Relaxed structures: Mg2AgInSe4

Films of Mg2AgInSe4 with (010) faces were cut to different thicknesses. Each has the bulk's composition, and bare surfaces. Indices refer to the conventional cell of the ordered crystal (Cm). The in-plane lattice was held at the bulk's, and all atoms relaxed.

Mg2AgInSe4 (Cm), relaxed in HSE06:
{"group": "Cm", "cell": {"a": 15.552, "b": 4.262, "c": 7.417, "beta": 117.38}, "sites": [["Ag", "2a", 0.499, 0.5, 0.0013], ["In", "2a", 0.4802, 0, 0.5198], ["Mg", "2a", 0.2312, 0, 0.5746], ["Mg", "2a", 0.2395, 0.5, 0.0941], ["Se", "2a", 0.1721, 0.5, 0.6951], ["Se", "2a", 0.188, 0, 0.2009], ["Se", "2a", 0.4163, 0, 0.7788], ["Se", "2a", 0.4305, 0.5, 0.2827]]}

Mg2AgInSe4 (Cm), relaxed in PBEsol:
{"group": "Cm", "cell": {"a": 15.397, "b": 4.25, "c": 7.343, "beta": 117.48}, "sites": [["Ag", "2a", 0.4987, 0.5, 0.9994], ["In", "2a", 0.4787, 0, 0.5198], ["Mg", "2a", 0.2301, 0, 0.5747], ["Mg", "2a", 0.2403, 0.5, 0.0937], ["Se", "2a", 0.1722, 0.5, 0.6948], ["Se", "2a", 0.1869, 0, 0.1984], ["Se", "2a", 0.4175, 0, 0.7878], ["Se", "2a", 0.4325, 0.5, 0.2788]]}

Mg2AgInSe4 (Cm), relaxed in r2SCAN+rVV10:
{"group": "Cm", "cell": {"a": 15.441, "b": 4.239, "c": 7.339, "beta": 117.11}, "sites": [["Ag", "2a", 0.0016, 0, 0.9992], ["In", "2a", 0.4782, 0, 0.52], ["Mg", "2a", 0.2295, 0, 0.5752], ["Mg", "2a", 0.2409, 0.5, 0.0932], ["Se", "2a", 0.1708, 0.5, 0.6945], ["Se", "2a", 0.1893, 0, 0.2015], ["Se", "2a", 0.4148, 0, 0.7839], ["Se", "2a", 0.4316, 0.5, 0.2798]]}

The (010) surface of Mg2AgInSe4 (Cm), 4.3 Å film, relaxed in HSE06:
16
Lattice="13.8135 -0.0126 0 -0.1354 7.4161 0 0 0 15.1251" pbc="T T F"
Se 4.517 3.798 6.021
Se 1.053 6.331 6.169
Se 7.998 6.366 6.389
Se 11.374 3.892 6.677
Mg 3.454 5.853 6.856
Ag 6.788 4.092 7.204
In 0.012 4.321 7.252
Mg 10.241 6.023 7.487
Mg 3.402 2.321 7.639
Ag 13.763 0.378 7.921
In 6.987 0.607 7.873
Mg 10.428 2.139 8.269
Se 4.535 0.19 8.448
Se 1.159 2.664 8.736
Se 8.027 2.617 8.956
Se 11.491 0.083 9.104

The (010) surface of Mg2AgInSe4 (Cm), 4.3 Å film, relaxed in PBEsol:
16
Lattice="13.6613 -0.0007 0 -0.1276 7.3428 0 0 0 15.1251" pbc="T T F"
Se 4.523 3.737 6.08
Se 1.214 6.335 6.064
Se 11.234 3.924 6.487
Se 7.733 6.262 6.531
Mg 3.549 5.826 6.986
In -0.011 4.429 7.181
Ag 6.689 3.859 7.346
Mg 10.04 5.942 7.484
Mg 3.273 2.271 7.641
Ag 13.584 0.187 7.779
In 6.884 0.757 7.944
Mg 10.444 2.154 8.139
Se 4.467 0.253 8.638
Se 0.966 2.591 8.594
Se 11.417 0.065 9.046
Se 8.109 2.664 9.061

The (010) surface of Mg2AgInSe4 (Cm), 4.3 Å film, relaxed in r2SCAN:
16
Lattice="13.8068 -0.0185 0 -0.1385 7.3874 0 0 0 15.1251" pbc="T T F"
Se 4.526 3.781 6.032
Se 1.102 6.328 6.114
Se 7.944 6.318 6.441
Se 11.363 3.892 6.636
Mg 3.485 5.849 6.874
In 0.009 4.35 7.226
Ag 6.759 3.988 7.262
Mg 10.21 5.993 7.487
Mg 3.376 2.309 7.638
Ag 13.732 0.285 7.863
In 6.981 0.647 7.899
Mg 10.458 2.146 8.251
Se 4.529 0.207 8.489
Se 1.11 2.634 8.684
Se 8.075 2.625 9.011
Se 11.498 0.078 9.093

The (010) surface of Mg2AgInSe4 (Cm), 4.3 Å film, relaxed in r2SCAN+rVV10:
16
Lattice="13.7485 -0.0311 0 -0.1448 7.3376 0 0 0 15.1251" pbc="T T F"
Se 4.511 3.719 6.056
Se 1.14 6.31 6.081
Se 7.858 6.287 6.45
Se 11.309 3.853 6.58
Mg 3.499 5.802 6.899
In -0.006 4.369 7.209
Ag 6.732 3.921 7.291
Mg 10.127 5.922 7.467
Mg 3.325 2.269 7.658
Ag 13.678 0.236 7.834
In 6.941 0.685 7.917
Mg 10.446 2.118 8.226
Se 4.507 0.2 8.545
Se 1.056 2.633 8.676
Se 8.087 2.625 9.044
Se 11.458 0.035 9.069

The (010) surface of Mg2AgInSe4 (Cm), 6.4 Å film, relaxed in HSE06:
24
Lattice="13.8135 -0.0126 0 -0.1354 7.4161 0 0 0 17.2502" pbc="T T F"
Se 1.092 6.54 6.216
Se 4.222 3.639 6.336
Se 11.384 3.762 6.421
Se 7.781 6.452 6.363
Mg 3.522 5.931 6.833
In -0.025 4.411 6.872
Mg 10.147 5.963 6.885
Ag 6.669 4.147 7.001
Se 4.582 0.13 8.625
In 7.327 0.13 8.625
Mg 10.65 2.447 8.625
Se 8.099 2.606 8.625
Mg 3.814 2.708 8.625
Se 0.974 2.761 8.625
Ag 0.232 7.326 8.625
Se 11.322 7.395 8.625
Ag 6.669 4.147 10.249
In -0.025 4.411 10.379
Mg 3.522 5.931 10.418
Mg 10.147 5.963 10.366
Se 11.384 3.762 10.829
Se 4.222 3.639 10.914
Se 7.781 6.452 10.888
Se 1.092 6.54 11.034

The (010) surface of Mg2AgInSe4 (Cm), 6.4 Å film, relaxed in PBEsol:
24
Lattice="13.6613 -0.0007 0 -0.1276 7.3428 0 0 0 17.2502" pbc="T T F"
Se 1.075 6.525 6.228
Se 4.187 3.615 6.314
Se 11.281 3.676 6.406
Se 7.656 6.401 6.354
Mg 3.511 5.911 6.84
In 0.001 4.373 6.92
Mg 10.009 5.843 6.902
Ag 6.542 4.18 7.112
Se 4.538 0.188 8.625
In 7.257 0.164 8.625
Mg 10.585 2.408 8.625
Se 0.976 2.639 8.625
Mg 3.781 2.734 8.625
Se 8.024 2.651 8.625
Ag 0.258 7.151 8.625
Se 11.227 7.271 8.625
Ag 6.542 4.18 10.138
In 0.001 4.373 10.33
Mg 10.009 5.843 10.348
Mg 3.511 5.911 10.41
Se 11.281 3.676 10.844
Se 4.187 3.615 10.936
Se 7.656 6.401 10.896
Se 1.075 6.525 11.023

The (010) surface of Mg2AgInSe4 (Cm), 6.4 Å film, relaxed in r2SCAN:
24
Lattice="13.8068 -0.0185 0 -0.1385 7.3874 0 0 0 17.2502" pbc="T T F"
Se 1.09 6.538 6.205
Se 4.209 3.638 6.339
Se 11.39 3.733 6.42
Se 7.767 6.411 6.361
Mg 3.524 5.937 6.823
In -0.012 4.399 6.883
Mg 10.136 5.922 6.881
Ag 6.623 4.143 7.091
Se 4.581 0.15 8.625
In 7.327 0.127 8.625
Mg 10.675 2.427 8.625
Se 8.125 2.599 8.625
Se 0.967 2.708 8.625
Mg 3.782 2.703 8.625
Ag 0.239 7.222 8.625
Se 11.322 7.344 8.625
Ag 6.623 4.143 10.159
In -0.012 4.399 10.367
Mg 3.524 5.937 10.427
Mg 10.136 5.922 10.37
Se 11.39 3.733 10.831
Se 4.209 3.638 10.911
Se 7.767 6.411 10.889
Se 1.09 6.538 11.046

The (010) surface of Mg2AgInSe4 (Cm), 6.4 Å film, relaxed in r2SCAN+rVV10:
24
Lattice="13.7485 -0.0311 0 -0.1448 7.3376 0 0 0 17.2502" pbc="T T F"
Se 1.082 6.521 6.203
Se 4.174 3.602 6.333
Se 11.346 3.674 6.414
Se 7.715 6.37 6.358
Mg 3.511 5.907 6.815
In -0.009 4.38 6.888
Mg 10.076 5.849 6.877
Ag 6.576 4.109 7.108
In 7.3 0.126 8.625
Se 4.567 0.153 8.625
Mg 10.651 2.388 8.625
Se 8.105 2.592 8.625
Se 0.959 2.682 8.625
Mg 3.755 2.686 8.625
Ag 0.243 7.168 8.625
Se 11.271 7.255 8.625
Ag 6.576 4.109 10.142
In -0.009 4.38 10.362
Mg 10.076 5.849 10.373
Mg 3.511 5.907 10.436
Se 11.346 3.674 10.836
Se 4.174 3.602 10.917
Se 7.715 6.37 10.893
Se 1.082 6.521 11.047

The (010) surface of Mg2AgInSe4 (Cm), 8.5 Å film, relaxed in HSE06:
32
Lattice="13.8135 -0.0126 0 -0.1354 7.4161 0 0 0 19.3754" pbc="T T F"
Se 1.049 6.464 6.127
Se 4.232 3.68 6.25
Se 7.817 6.412 6.301
Se 11.399 3.822 6.506
Mg 3.418 5.907 6.879
Ag 6.638 4.161 7.006
In -0.03 4.45 7.131
Mg 10.138 5.958 7.076
In 7.224 0.204 8.409
Mg 3.691 2.664 8.445
Ag 0.105 7.386 8.428
Se 4.549 0.141 8.611
Mg 10.624 2.491 8.599
Se 11.395 0.059 8.722
Se 8.044 2.635 8.663
Se 0.989 2.67 8.701
Se 4.421 3.773 10.653
Se 1.069 6.349 10.712
Se 7.828 6.372 10.674
Se 11.388 3.843 10.764
Mg 3.65 6.206 10.776
Ag 7.079 3.672 10.947
Mg 10.53 6.366 10.93
In 0.249 3.919 10.966
In 6.945 0.736 12.245
Mg 3.299 2.256 12.299
Ag 13.612 0.446 12.369
Mg 10.393 2.192 12.496
Se 4.56 0.12 12.869
Se 0.978 2.71 13.074
Se 11.072 7.382 13.126
Se 8.023 2.75 13.248

The (010) surface of Mg2AgInSe4 (Cm), 8.5 Å film, relaxed in PBEsol:
32
Lattice="13.6613 -0.0007 0 -0.1276 7.3428 0 0 0 19.3754" pbc="T T F"
Se 1.053 6.472 6.127
Se 4.202 3.636 6.233
Se 7.682 6.332 6.307
Se 11.298 3.783 6.48
Mg 3.403 5.861 6.904
Ag 6.52 4.157 7.103
Mg 9.99 5.86 7.121
In -0.029 4.488 7.219
In 7.15 0.191 8.442
Mg 3.658 2.656 8.446
Ag 0.143 7.246 8.438
Mg 10.538 2.476 8.576
Se 11.308 0.05 8.715
Se 4.492 0.156 8.651
Se 0.969 2.587 8.691
Se 7.948 2.647 8.659
Se 4.414 3.722 10.661
Se 11.259 3.827 10.725
Se 1.054 6.319 10.716
Se 7.736 6.258 10.684
Mg 3.644 6.148 10.8
Ag 7.038 3.574 10.937
In 0.255 3.863 10.933
Mg 10.425 6.327 10.929
In 6.866 0.816 12.157
Ag 13.414 0.485 12.272
Mg 3.223 2.189 12.254
Mg 10.298 2.19 12.471
Se 4.531 0.112 12.895
Se 0.916 2.661 13.068
Se 10.968 7.307 13.142
Se 7.948 2.8 13.249

The (010) surface of Mg2AgInSe4 (Cm), 8.5 Å film, relaxed in r2SCAN:
32
Lattice="13.8068 -0.0185 0 -0.1385 7.3874 0 0 0 19.3754" pbc="T T F"
Se 1.058 6.47 6.101
Se 4.234 3.668 6.261
Se 7.798 6.37 6.295
Se 11.405 3.808 6.511
Mg 3.422 5.903 6.86
Ag 6.611 4.15 7.086
Mg 10.123 5.928 7.066
In -0.029 4.482 7.173
In 7.221 0.184 8.413
Ag 0.098 7.295 8.422
Mg 3.671 2.651 8.451
Se 4.545 0.143 8.609
Mg 10.637 2.484 8.602
Se 11.393 0.049 8.717
Se 0.975 2.631 8.695
Se 8.053 2.62 8.673
Se 4.42 3.752 10.659
Se 1.08 6.323 10.703
Se 7.809 6.316 10.681
Se 11.379 3.828 10.766
Mg 3.664 6.187 10.773
Mg 10.506 6.336 10.925
Ag 7.07 3.592 10.953
In 0.249 3.887 10.962
In 6.944 0.779 12.202
Ag 13.583 0.447 12.29
Mg 3.289 2.243 12.309
Mg 10.395 2.2 12.516
Se 4.571 0.123 12.865
Se 0.964 2.685 13.081
Se 11.068 7.352 13.114
Se 8.03 2.767 13.275

The (010) surface of Mg2AgInSe4 (Cm), 8.5 Å film, relaxed in r2SCAN+rVV10:
32
Lattice="13.7485 -0.0311 0 -0.1448 7.3376 0 0 0 19.3754" pbc="T T F"
Se 1.051 6.451 6.097
Se 4.21 3.629 6.262
Se 7.742 6.324 6.287
Se 11.361 3.758 6.503
Mg 3.408 5.867 6.855
Ag 6.569 4.113 7.126
Mg 10.06 5.862 7.06
In -0.033 4.476 7.193
In 7.193 0.176 8.414
Ag 0.093 7.248 8.421
Mg 3.648 2.626 8.454
Se 4.528 0.136 8.619
Mg 10.605 2.452 8.598
Se 11.346 0.021 8.713
Se 0.964 2.61 8.7
Se 8.028 2.604 8.688
Se 4.399 3.706 10.662
Se 1.081 6.289 10.688
Se 7.766 6.263 10.675
Se 11.33 3.789 10.756
Mg 3.658 6.136 10.777
Mg 10.45 6.279 10.922
Ag 7.04 3.564 10.955
In 0.246 3.86 10.962
Ag 13.516 0.428 12.249
In 6.914 0.791 12.182
Mg 3.258 2.209 12.315
Mg 10.354 2.182 12.521
Se 4.559 0.105 12.873
Se 0.94 2.671 13.088
Se 11.012 7.282 13.114
Se 7.998 2.767 13.279

The (010) surface of Mg2AgInSe4 (Cm), 10.6 Å film, relaxed in HSE06:
40
Lattice="13.8135 -0.0126 0 -0.1354 7.4161 0 0 0 21.5005" pbc="T T F"
Se 1.074 6.496 6.135
Se 4.159 3.643 6.301
Se 7.752 6.435 6.363
Se 11.377 3.811 6.469
Mg 3.444 5.907 6.9
Ag 6.574 4.177 6.959
In -0.049 4.458 7.025
Mg 10.09 5.945 7.01
Ag 0.106 7.366 8.442
In 7.245 0.21 8.534
Se 8.037 2.647 8.548
Mg 3.706 2.666 8.541
Se 4.556 0.149 8.629
Se 11.398 0.064 8.613
Mg 10.588 2.491 8.59
Se 0.972 2.667 8.61
Ag 6.993 3.709 10.75
Se 4.328 3.789 10.75
Se 11.375 3.844 10.75
In 0.205 3.958 10.75
Mg 3.671 6.242 10.75
Se 7.843 6.339 10.75
Se 1.062 6.379 10.75
Mg 10.469 6.358 10.75
Se 4.556 0.149 12.872
Se 11.398 0.064 12.887
Mg 10.588 2.491 12.911
Se 0.972 2.667 12.891
In 7.245 0.21 12.967
Se 8.037 2.647 12.953
Mg 3.706 2.666 12.959
Ag 0.106 7.366 13.058
Ag 6.574 4.177 14.542
In -0.049 4.458 14.476
Mg 10.09 5.945 14.491
Mg 3.444 5.907 14.6
Se 11.377 3.811 15.031
Se 7.752 6.435 15.137
Se 4.159 3.643 15.199
Se 1.074 6.496 15.365

The (010) surface of Mg2AgInSe4 (Cm), 10.6 Å film, relaxed in PBEsol:
40
Lattice="13.6613 -0.0007 0 -0.1276 7.3428 0 0 0 21.5005" pbc="T T F"
Se 1.091 6.486 6.147
Se 4.128 3.58 6.281
Se 7.608 6.384 6.379
Se 11.27 3.759 6.467
Mg 3.455 5.853 6.912
Ag 6.441 4.201 7.077
In -0.047 4.48 7.12
Mg 9.928 5.833 7.062
Ag 0.131 7.219 8.443
Mg 3.662 2.658 8.543
Se 11.302 0.047 8.6
Se 4.503 0.173 8.649
In 7.175 0.244 8.567
Mg 10.497 2.472 8.594
Se 0.954 2.566 8.604
Se 7.941 2.697 8.566
Ag 6.926 3.706 10.75
Se 4.308 3.759 10.75
Se 11.257 3.796 10.75
In 0.236 3.869 10.75
Mg 3.638 6.198 10.75
Se 1.027 6.329 10.75
Se 7.768 6.253 10.75
Mg 10.39 6.298 10.75
Se 11.302 0.047 12.9
Se 4.503 0.173 12.852
In 7.175 0.244 12.933
Mg 10.497 2.472 12.907
Se 0.954 2.566 12.897
Se 7.941 2.697 12.934
Mg 3.662 2.658 12.958
Ag 0.131 7.219 13.057
Ag 6.441 4.201 14.423
In -0.047 4.48 14.38
Mg 9.928 5.833 14.439
Mg 3.455 5.853 14.588
Se 11.27 3.759 15.034
Se 7.608 6.384 15.121
Se 4.128 3.58 15.22
Se 1.091 6.486 15.353

The (010) surface of Mg2AgInSe4 (Cm), 10.6 Å film, relaxed in r2SCAN:
40
Lattice="13.8068 -0.0185 0 -0.1385 7.3874 0 0 0 21.5005" pbc="T T F"
Se 1.09 6.497 6.113
Se 4.166 3.632 6.307
Se 7.727 6.403 6.366
Se 11.38 3.797 6.473
Mg 3.459 5.903 6.884
Mg 10.068 5.912 7.008
Ag 6.546 4.173 7.065
In -0.049 4.481 7.061
Ag 0.101 7.268 8.428
In 7.243 0.211 8.542
Mg 3.684 2.653 8.539
Se 11.398 0.051 8.611
Se 4.551 0.156 8.634
Mg 10.601 2.48 8.591
Se 0.961 2.622 8.599
Se 8.051 2.647 8.574
Ag 6.95 3.7 10.75
Se 4.304 3.772 10.75
Se 11.376 3.817 10.75
In 0.218 3.914 10.75
Mg 3.664 6.226 10.75
Se 7.84 6.293 10.75
Mg 10.466 6.319 10.75
Se 1.053 6.356 10.75
Se 11.398 0.051 12.889
Se 4.551 0.156 12.867
Mg 10.601 2.48 12.909
Se 0.961 2.622 12.902
Se 8.051 2.647 12.926
In 7.243 0.211 12.959
Mg 3.684 2.653 12.961
Ag 0.101 7.268 13.072
Ag 6.546 4.173 14.436
In -0.049 4.481 14.44
Mg 10.068 5.912 14.492
Mg 3.459 5.903 14.616
Se 11.38 3.797 15.028
Se 7.727 6.403 15.135
Se 4.166 3.632 15.193
Se 1.09 6.497 15.388

The (010) surface of Mg2AgInSe4 (Cm), 10.6 Å film, relaxed in r2SCAN+rVV10:
40
Lattice="13.7485 -0.0311 0 -0.1448 7.3376 0 0 0 21.5005" pbc="T T F"
Se 1.086 6.484 6.115
Se 4.14 3.597 6.303
Se 7.667 6.358 6.371
Se 11.336 3.744 6.47
Mg 3.45 5.873 6.877
Mg 10 5.839 7.009
Ag 6.497 4.133 7.118
In -0.051 4.475 7.078
Ag 0.099 7.218 8.434
Mg 3.658 2.634 8.538
Se 11.351 0.017 8.611
Se 4.536 0.157 8.641
In 7.217 0.207 8.553
Mg 10.576 2.444 8.595
Se 0.951 2.6 8.6
Se 8.033 2.634 8.595
Se 4.266 3.74 10.75
Ag 6.892 3.663 10.75
Se 11.335 3.768 10.75
In 0.226 3.888 10.75
Mg 3.646 6.19 10.75
Se 7.798 6.235 10.75
Se 1.044 6.331 10.75
Mg 10.416 6.251 10.75
Se 11.351 0.017 12.89
Se 4.536 0.157 12.859
In 7.217 0.207 12.948
Mg 10.576 2.444 12.906
Se 0.951 2.6 12.9
Se 8.033 2.634 12.905
Mg 3.658 2.634 12.963
Ag 0.099 7.218 13.066
Ag 6.497 4.133 14.383
In -0.051 4.475 14.423
Mg 10 5.839 14.491
Mg 3.45 5.873 14.624
Se 11.336 3.744 15.03
Se 7.667 6.358 15.129
Se 4.14 3.597 15.197
Se 1.086 6.484 15.386
